Relaxed structures: In(101) on Ti-ended Ti2GaC(0001) (211 MAX structure)

The metal film is strained to fit the substrate, and the learned potential PET-MAD placed it. DFT then relaxed the substrate's upper half and the film's two nearest planes, with the rest of the film rigid.

The strained film alone (40 In atoms), relaxed in r2SCAN+rVV10:
40
Lattice="-3.0612 5.3021 0 -13.7753 -7.9532 0 0 0 32.5146" pbc="T T F"
In -14.361 -4.873 18.988
In -10.448 -5.925 19.125
In -7.739 -4.344 19.087
In -11.731 -3.125 19.079
In -5.061 -2.615 19.12
In -16.226 -2.405 19.11
In -8.967 -1.521 19.117
In -2.351 -0.981 19.102
In -6.279 0.214 19.087
In -3.555 1.87 19.079
In -12.42 -5.147 21.619
In -9.663 -3.575 21.612
In -14.173 -2.637 21.63
In -6.907 -1.995 21.641
In -11.405 -1.038 21.646
In -4.167 -0.382 21.619
In -8.642 0.549 21.598
In -1.394 1.222 21.593
In -5.894 2.139 21.626
In -3.153 3.72 21.655
In -12.462 -6.88 24.195
In -9.706 -5.29 24.195
In -15.37 -5.024 24.195
In -6.951 -3.699 24.195
In -12.615 -3.434 24.195
In -4.196 -2.108 24.195
In -9.86 -1.843 24.195
In -1.441 -0.518 24.195
In -7.104 -0.252 24.195
In -4.349 1.338 24.195
In -13.383 -5.284 26.895
In -10.628 -3.694 26.895
In -16.291 -3.429 26.895
In -7.873 -2.103 26.895
In -13.536 -1.838 26.895
In -5.118 -0.513 26.895
In -10.781 -0.247 26.895
In -2.363 1.078 26.895
In -8.026 1.343 26.895
In -5.271 2.934 26.895

The substrate's slab alone (24 C, 24 Ga and 48 Ti atoms), relaxed in r2SCAN+rVV10:
96
Lattice="-3.0612 5.3021 0 -13.7753 -7.9532 0 0 0 32.5146" pbc="T T F"
Ga -12.246 -7.069 5.5
Ga -13.776 -4.418 5.5
Ga -10.715 -4.418 5.5
Ga -7.654 -4.418 5.5
Ga -12.246 -1.767 5.5
Ga -9.184 -1.767 5.5
Ga -6.123 -1.767 5.5
Ga -3.062 -1.767 5.5
Ga -7.654 0.884 5.5
Ga -4.593 0.884 5.5
Ga -1.532 0.884 5.5
Ga -3.062 3.535 5.5
Ti -13.775 -6.185 7.637
Ti -10.714 -6.185 7.637
Ti -15.306 -3.534 7.637
Ti -12.244 -3.534 7.637
Ti -9.183 -3.534 7.637
Ti -6.122 -3.534 7.637
Ti -10.714 -0.883 7.637
Ti -7.653 -0.883 7.637
Ti -4.591 -0.883 7.637
Ti -1.53 -0.883 7.637
Ti -6.122 1.768 7.637
Ti -3.061 1.768 7.637
C -12.245 -5.302 8.8
C -9.183 -5.302 8.8
C -13.775 -2.651 8.8
C -10.714 -2.651 8.8
C -7.653 -2.651 8.8
C -4.592 -2.651 8.8
C -9.183 0 8.8
C -6.122 0 8.8
C -3.061 0 8.8
C 0 0 8.8
C -4.592 2.651 8.8
C -1.531 2.651 8.8
Ti -12.245 -7.07 9.931
Ti -13.775 -4.419 9.931
Ti -10.714 -4.418 9.931
Ti -7.653 -4.419 9.931
Ti -12.245 -1.767 9.931
Ti -9.184 -1.767 9.931
Ti -6.122 -1.767 9.931
Ti -3.061 -1.767 9.931
Ti -7.653 0.884 9.931
Ti -4.592 0.884 9.931
Ti -1.531 0.884 9.931
Ti -3.061 3.535 9.931
Ga -13.775 -6.186 12.116
Ga -10.714 -6.186 12.116
Ga -15.306 -3.535 12.116
Ga -12.245 -3.535 12.116
Ga -9.184 -3.535 12.116
Ga -6.122 -3.535 12.116
Ga -10.714 -0.884 12.116
Ga -7.653 -0.884 12.116
Ga -4.592 -0.884 12.116
Ga -1.531 -0.884 12.116
Ga -6.122 1.767 12.116
Ga -3.061 1.767 12.116
Ti -12.246 -7.07 14.291
Ti -13.776 -4.419 14.291
Ti -10.715 -4.419 14.291
Ti -7.654 -4.419 14.291
Ti -12.246 -1.767 14.291
Ti -9.185 -1.767 14.291
Ti -6.123 -1.767 14.291
Ti -3.062 -1.767 14.291
Ti -7.654 0.884 14.291
Ti -4.593 0.884 14.291
Ti -1.532 0.884 14.291
Ti -3.062 3.535 14.291
C -12.246 -5.302 15.458
C -9.185 -5.302 15.458
C -13.777 -2.651 15.458
C -10.715 -2.651 15.458
C -7.654 -2.651 15.458
C -4.593 -2.651 15.458
C -9.185 0 15.458
C -6.124 0 15.458
C -3.062 0 15.458
C -0.001 0.001 15.458
C -4.593 2.652 15.458
C -1.532 2.652 15.458
Ti -13.776 -6.185 16.573
Ti -10.715 -6.185 16.573
Ti -15.307 -3.534 16.573
Ti -12.245 -3.534 16.573
Ti -9.184 -3.534 16.573
Ti -6.123 -3.534 16.573
Ti -10.715 -0.883 16.573
Ti -7.654 -0.883 16.573
Ti -4.593 -0.883 16.573
Ti -1.531 -0.883 16.573
Ti -6.123 1.768 16.573
Ti -3.062 1.768 16.573

The strained film alone (40 In atoms), relaxed in r2SCAN+rVV10:
40
Lattice="-3.0612 5.3021 0 -13.7753 -7.9532 0 0 0 32.5146" pbc="T T F"
In -11.42 -5.76 19.043
In -8.665 -4.169 19.043
In -14.329 -3.904 19.043
In -5.91 -2.578 19.043
In -11.574 -2.313 19.043
In -3.155 -0.988 19.043
In -8.818 -0.723 19.043
In -0.4 0.603 19.043
In -6.063 0.868 19.043
In -3.308 2.459 19.043
In -12.359 -4.136 21.652
In -9.604 -2.546 21.652
In -15.267 -2.281 21.652
In -6.849 -0.955 21.652
In -12.512 -0.69 21.652
In -4.094 0.636 21.652
In -9.757 0.901 21.652
In -1.339 2.226 21.652
In -7.002 2.491 21.652
In -4.247 4.082 21.652
In -13.105 -6.02 24.153
In -10.35 -4.43 24.153
In -7.595 -2.839 24.153
In -13.258 -2.574 24.153
In -4.84 -1.248 24.153
In -10.503 -0.983 24.153
In -2.085 0.342 24.153
In -7.748 0.608 24.153
In -4.993 2.198 24.153
In -2.238 3.789 24.153
In -11.118 -6.28 26.852
In -8.363 -4.69 26.852
In -14.026 -4.424 26.852
In -5.608 -3.099 26.852
In -11.271 -2.834 26.852
In -2.853 -1.508 26.852
In -8.516 -1.243 26.852
In -0.098 0.082 26.852
In -5.761 0.347 26.852
In -3.006 1.938 26.852
